Relaxed structures: I4/mmm In(101) on P42/mnm TiO2(110)

4 cells of In(101) on 2 of TiO2(110), with [10-1] along [001]; the film is strained by +2.6% and −1.9% in the plane and −0.3% along its normal. The learned potential PET-MAD placed the film on the substrate, for up to three pairs of terminations. DFT then relaxed up to 6 Å on each side of the interface, with the rest of the substrate held and the rest of the film rigid, and the same atoms of each slab alone.

The interface (In20O48Ti24), relaxed in r2SCAN+rVV10:
92
Lattice="5.9148 0 0 0 6.4877 0 0 0 44.8" pbc="T T F"
O 0.01 6.484 6.73
O 2.968 6.484 6.73
Ti 1.497 0.003 7.792
Ti 4.454 0.003 7.792
O 1.484 2.026 7.858
O 4.441 2.026 7.858
O 1.485 4.46 7.864
O 4.442 4.46 7.864
Ti 0.004 3.245 8.186
Ti 2.961 3.245 8.186
O 0 0.003 9.269
O 2.958 0.003 9.269
O 0 3.242 9.983
O 2.957 3.242 9.983
Ti 0.012 6.487 11.121
Ti 2.969 6.487 11.121
O 1.478 1.298 11.23
O 4.436 1.298 11.23
O 1.478 5.187 11.229
O 4.435 5.187 11.229
Ti 1.478 3.243 11.341
Ti 4.436 3.243 11.341
O 0 3.244 12.517
O 2.957 3.244 12.517
O 0 0 13.221
O 2.957 0 13.221
Ti 1.479 0 14.491
Ti 4.436 0 14.491
O 1.479 1.974 14.491
O 4.436 1.974 14.491
Ti 0 3.244 14.491
Ti 2.957 3.244 14.491
O 1.479 4.514 14.491
O 4.436 4.514 14.491
O 0 0 15.761
O 2.957 0 15.761
O 0 3.244 16.465
O 2.957 3.244 16.465
Ti 0 0 17.735
Ti 2.957 0 17.735
O 1.479 1.27 17.735
O 4.436 1.27 17.735
Ti 1.479 3.244 17.735
Ti 4.436 3.244 17.735
O 1.479 5.218 17.735
O 4.436 5.218 17.735
O 0 3.244 19.005
O 2.957 3.244 19.005
O 0 0 19.709
O 2.957 0 19.709
Ti 1.478 0.028 20.913
Ti 4.435 0.028 20.912
O 1.482 1.959 20.998
O 4.435 1.96 20.997
Ti 2.956 3.267 21.002
Ti 5.913 3.262 20.993
O 1.477 4.526 21
O 4.439 4.526 21
O 0.001 6.484 22.284
O 2.959 6.483 22.278
O 0.002 3.235 22.985
O 2.961 3.251 22.989
Ti 2.958 0.001 24.081
Ti 0.001 6.474 24.088
Ti 1.475 3.233 24.294
Ti 4.446 3.236 24.298
O 1.482 1.238 24.396
O 4.437 1.236 24.404
O 1.485 5.243 24.408
O 4.434 5.241 24.404
O 0.005 3.257 25.536
O 2.96 3.226 25.567
In 2.997 5.051 27.286
In 2.941 1.699 27.355
In 5.886 1.045 27.509
In 0.049 4.433 27.485
In 1.267 2.545 30.044
In 4.193 3.633 30.03
In 4.258 0.412 30.265
In 1.336 5.757 30.26
In 2.304 0.68 32.813
In 5.261 2.302 32.813
In 2.304 3.924 32.813
In 5.261 5.546 32.813
In 0.379 0.667 35.427
In 3.337 2.289 35.427
In 0.379 3.911 35.427
In 3.337 5.533 35.427
In 4.38 0.669 38.115
In 1.423 2.291 38.115
In 4.38 3.913 38.115
In 1.423 5.535 38.115

The strained slab of I4/mmm In(101) alone (In20), relaxed in r2SCAN+rVV10:
20
Lattice="5.9148 0 0 0 6.4877 0 0 0 24" pbc="T T F"
In 0.415 0.735 6.74
In 3.374 2.349 6.737
In 0.422 3.979 6.737
In 3.38 5.592 6.739
In 4.482 0.713 9.429
In 1.524 2.339 9.427
In 4.482 3.956 9.427
In 1.524 5.583 9.427
In 2.564 0.72 11.997
In 5.522 2.342 11.997
In 2.564 3.964 11.997
In 5.522 5.586 11.997
In 0.64 0.707 14.611
In 3.598 2.329 14.611
In 0.64 3.951 14.611
In 3.598 5.573 14.611
In 4.641 0.709 17.299
In 1.684 2.331 17.299
In 4.641 3.953 17.299
In 1.684 5.575 17.299
